Relaxed structures: Na2CdSiSe4

In Na2CdSiSe4, a fraction x of the Se atoms was replaced by S. Every composition used one cell of 8 atoms with 4 of these sites, and the atoms and the lattice relaxed.

Na2CdSiSe4 (I-42m), relaxed in HSE06 (VASP):
{"group": "I-42m", "cell": {"a": 7.584, "c": 6.705}, "sites": [["Cd", "2a", 0, 0, 0], ["Na", "4c", 0, 0.5, 0], ["Se", "8i", 0.1705, 0.1705, 0.7051], ["Si", "2b", 0, 0, 0.5]]}

Na2CdSiSe4 (I-42m), relaxed in PBEsol (Quantum ESPRESSO):
{"group": "I-42m", "cell": {"a": 7.483, "c": 6.628}, "sites": [["Cd", "2a", 0, 0, 0], ["Na", "4c", 0, 0.5, 0], ["Se", "8i", 0.1741, 0.1741, 0.7082], ["Si", "2b", 0, 0, 0.5]]}

Na2CdSiSe4 (I-42m), relaxed in LDA (GPAW):
{"group": "I-42m", "cell": {"a": 7.36, "c": 6.538}, "sites": [["Cd", "2a", 0, 0, 0], ["Na", "4c", 0, 0.5, 0], ["Se", "8i", 0.1764, 0.1764, 0.7099], ["Si", "2b", 0, 0, 0.5]]}

Na2CdSiSe4 (I-42m), relaxed in HSEsol (VASP):
{"group": "I-42m", "cell": {"a": 7.478, "c": 6.624}, "sites": [["Cd", "2a", 0, 0, 0], ["Na", "4c", 0, 0.5, 0], ["Se", "8i", 0.1725, 0.1725, 0.7068], ["Si", "2b", 0, 0, 0.5]]}

Na2CdSiSe4 (I-42m), relaxed in AM05 (SIESTA):
{"group": "I-42m", "cell": {"a": 7.547, "c": 6.696}, "sites": [["Cd", "2a", 0, 0, 0], ["Na", "4c", 0, 0.5, 0], ["Se", "8i", 0.174, 0.174, 0.708], ["Si", "2b", 0, 0, 0.5]]}

Na2CdSiSe3S (Cm), relaxed in PBEsol (Quantum ESPRESSO):
{"group": "Cm", "cell": {"a": 6.574, "b": 10.572, "c": 6.088, "beta": 121.45}, "sites": [["Cd", "2a", 0.4846, 0.5, 0.9805], ["Na", "4b", 0.2598, 0.2353, 0.493], ["S", "2a", 0.0333, 0.5, 0.6696], ["Se", "2a", 0.3816, 0.5, 0.3554], ["Se", "4b", 0.2899, 0.174, 0.0032], ["Si", "2a", 0.001, 0.5, 0.0022]]}

Na2CdSiSe3S (Cm), relaxed in r2SCAN (VASP):
{"group": "Cm", "cell": {"a": 6.652, "b": 10.689, "c": 6.115, "beta": 121.33}, "sites": [["Cd", "2a", 0.4831, 0.5, 0.9764], ["Na", "4b", 0.2583, 0.2325, 0.4896], ["S", "2a", 0.0322, 0.5, 0.6743], ["Se", "2a", 0.3777, 0.5, 0.353], ["Se", "4b", 0.294, 0.1717, 0.006], ["Si", "2a", 0.0022, 0.5, 0.005]]}

Na2CdSiSe3S (Cm), relaxed in HSEsol (VASP):
{"group": "Cm", "cell": {"a": 6.57, "b": 10.576, "c": 6.081, "beta": 121.47}, "sites": [["Cd", "2a", 0.0156, 0, 0.0192], ["Na", "4b", 0.2392, 0.2647, 0.5074], ["S", "2a", 0.4672, 0, 0.3276], ["Se", "2a", 0.1216, 0, 0.6477], ["Se", "4b", 0.2089, 0.3277, 0.9965], ["Si", "2a", 0.4994, 0, 0.9977]]}

Na2CdSiSe3S (Cm), relaxed in AM05 (SIESTA):
{"group": "Cm", "cell": {"a": 6.636, "b": 10.645, "c": 6.159, "beta": 121.62}, "sites": [["Cd", "2a", 0.014, 0, 0.0152], ["Na", "4b", 0.2394, 0.263, 0.5057], ["S", "2a", 0.4661, 0, 0.3303], ["Se", "2a", 0.1195, 0, 0.6456], ["Se", "4b", 0.2108, 0.326, 0.9986], ["Si", "2a", 0.4998, 0, 0.0003]]}

Na2CdSiSe2S2 (C2), relaxed in PBEsol (Quantum ESPRESSO):
{"group": "C2", "cell": {"a": 9.481, "b": 7.445, "c": 6.518, "beta": 130.53}, "sites": [["Cd", "2a", 0, 0.0223, 0], ["Na", "2a", 0, 0.5368, 0], ["Na", "2b", 0, 0.4794, 0.5], ["S", "4c", 0.1715, 0.159, 0.4674], ["Se", "4c", 0.1794, 0.8236, 0.8851], ["Si", "2b", 0, 0.9964, 0.5]]}

Na2CdSiSe2S2 (C2), relaxed in r2SCAN (VASP):
{"group": "C2", "cell": {"a": 9.257, "b": 7.741, "c": 6.591, "beta": 129.94}, "sites": [["Cd", "2a", 0, 0.0361, 0], ["Na", "2a", 0, 0.5628, 0], ["Na", "2b", 0, 0.4577, 0.5], ["S", "4c", 0.1772, 0.1461, 0.4735], ["Se", "4c", 0.1827, 0.8309, 0.8844], ["Si", "2b", 0, 0.9895, 0.5]]}

Na2CdSiSe2S2 (C2), relaxed in LDA (GPAW):
{"group": "C2", "cell": {"a": 9.331, "b": 7.321, "c": 6.436, "beta": 130.66}, "sites": [["Cd", "2a", 0, 0.0228, 0], ["Na", "2a", 0, 0.5355, 0], ["Na", "2b", 0, 0.4803, 0.5], ["S", "4c", 0.1744, 0.161, 0.4688], ["Se", "4c", 0.1815, 0.8216, 0.8891], ["Si", "2b", 0, 0.9962, 0.5]]}

Na2CdSiSe2S2 (C2), relaxed in HSEsol (VASP):
{"group": "C2", "cell": {"a": 9.445, "b": 7.467, "c": 6.512, "beta": 130.47}, "sites": [["Cd", "2a", 0, 0.0229, 0], ["Na", "2a", 0, 0.5416, 0], ["Na", "2b", 0, 0.477, 0.5], ["S", "4c", 0.1709, 0.1561, 0.4679], ["Se", "4c", 0.1784, 0.8254, 0.8826], ["Si", "2b", 0, 0.9954, 0.5]]}

Na2CdSiSe2S2 (C2), relaxed in AM05 (SIESTA):
{"group": "C2", "cell": {"a": 9.623, "b": 7.492, "c": 6.57, "beta": 130.78}, "sites": [["Cd", "2a", 0, 0.0174, 0], ["Na", "2a", 0, 0.5332, 0], ["Na", "2b", 0, 0.4801, 0.5], ["S", "4c", 0.1699, 0.1608, 0.4657], ["Se", "4c", 0.1794, 0.8242, 0.8849], ["Si", "2b", 0, 0.9992, 0.5]]}

Na2CdSiSeS3 (Cm), relaxed in PBEsol (Quantum ESPRESSO):
{"group": "Cm", "cell": {"a": 6.459, "b": 10.166, "c": 5.972, "beta": 120.67}, "sites": [["Cd", "2a", 0.4938, 0.5, 0.9778], ["Na", "4b", 0.2399, 0.2387, 0.4922], ["S", "2a", 0.0393, 0.5, 0.6674], ["S", "4b", 0.3017, 0.1695, 0.0057], ["Se", "2a", 0.3855, 0.5, 0.3565], ["Si", "2a", 0.4981, 0, 0.0027]]}

Na2CdSiSeS3 (Cm), relaxed in r2SCAN (VASP):
{"group": "Cm", "cell": {"a": 6.535, "b": 10.23, "c": 5.987, "beta": 120.27}, "sites": [["Cd", "2a", 0.4914, 0.5, 0.9708], ["Na", "4b", 0.2358, 0.2337, 0.4859], ["S", "2a", 0.0392, 0.5, 0.6734], ["S", "4b", 0.3075, 0.1678, 0.0106], ["Se", "2a", 0.3822, 0.5, 0.3552], ["Si", "2a", 0.0006, 0.5, 0.0076]]}

Na2CdSiSeS3 (Cm), relaxed in HSEsol (VASP):
{"group": "Cm", "cell": {"a": 6.454, "b": 10.155, "c": 5.965, "beta": 120.58}, "sites": [["Cd", "2a", 0.4936, 0.5, 0.9774], ["Na", "4b", 0.239, 0.2371, 0.4905], ["S", "2a", 0.0397, 0.5, 0.6709], ["S", "4b", 0.3035, 0.1682, 0.0065], ["Se", "2a", 0.3827, 0.5, 0.354], ["Si", "2a", 0.4987, 0, 0.0036]]}

Na2CdSiSeS3 (Cm), relaxed in AM05 (SIESTA):
{"group": "Cm", "cell": {"a": 6.509, "b": 10.246, "c": 6.035, "beta": 120.99}, "sites": [["Cd", "2a", 0.4951, 0.5, 0.9821], ["Na", "4b", 0.243, 0.2394, 0.4936], ["S", "2a", 0.0384, 0.5, 0.6668], ["S", "4b", 0.3, 0.1697, 0.0037], ["Se", "2a", 0.3846, 0.5, 0.3562], ["Si", "2a", 0.4959, 0, 0.0002]]}

Na2CdSiS4 (I-42m), relaxed in HSE06 (VASP):
{"group": "I-42m", "cell": {"a": 7.222, "c": 6.454}, "sites": [["Cd", "2a", 0, 0, 0], ["Na", "4c", 0, 0.5, 0], ["S", "8i", 0.1671, 0.1671, 0.6996], ["Si", "2b", 0, 0, 0.5]]}

Na2CdSiS4 (I-42m), relaxed in PBEsol (Quantum ESPRESSO):
{"group": "I-42m", "cell": {"a": 7.133, "c": 6.388}, "sites": [["Cd", "2a", 0, 0, 0], ["Na", "4c", 0, 0.5, 0], ["S", "8i", 0.1702, 0.1702, 0.7027], ["Si", "2b", 0, 0, 0.5]]}

Na2CdSiS4 (I-42m), relaxed in r2SCAN (VASP):
{"group": "I-42m", "cell": {"a": 7.177, "c": 6.46}, "sites": [["Cd", "2a", 0, 0, 0], ["Na", "4c", 0, 0.5, 0], ["S", "8i", 0.1687, 0.1687, 0.6995], ["Si", "2b", 0, 0, 0.5]]}

Na2CdSiS4 (I-42m), relaxed in LDA (GPAW):
{"group": "I-42m", "cell": {"a": 7.009, "c": 6.309}, "sites": [["Cd", "2a", 0, 0, 0], ["Na", "4c", 0, 0.5, 0], ["S", "8i", 0.1726, 0.1726, 0.7044], ["Si", "2b", 0, 0, 0.5]]}

Na2CdSiS4 (I-42m), relaxed in HSEsol (VASP):
{"group": "I-42m", "cell": {"a": 7.124, "c": 6.384}, "sites": [["Cd", "2a", 0, 0, 0], ["Na", "4c", 0, 0.5, 0], ["S", "8i", 0.169, 0.169, 0.7013], ["Si", "2b", 0, 0, 0.5]]}

Na2CdSiS4 (I-42m), relaxed in AM05 (SIESTA):
{"group": "I-42m", "cell": {"a": 7.179, "c": 6.436}, "sites": [["Cd", "2a", 0, 0, 0], ["Na", "4c", 0, 0.5, 0], ["S", "8i", 0.1705, 0.1705, 0.7029], ["Si", "2b", 0, 0, 0.5]]}
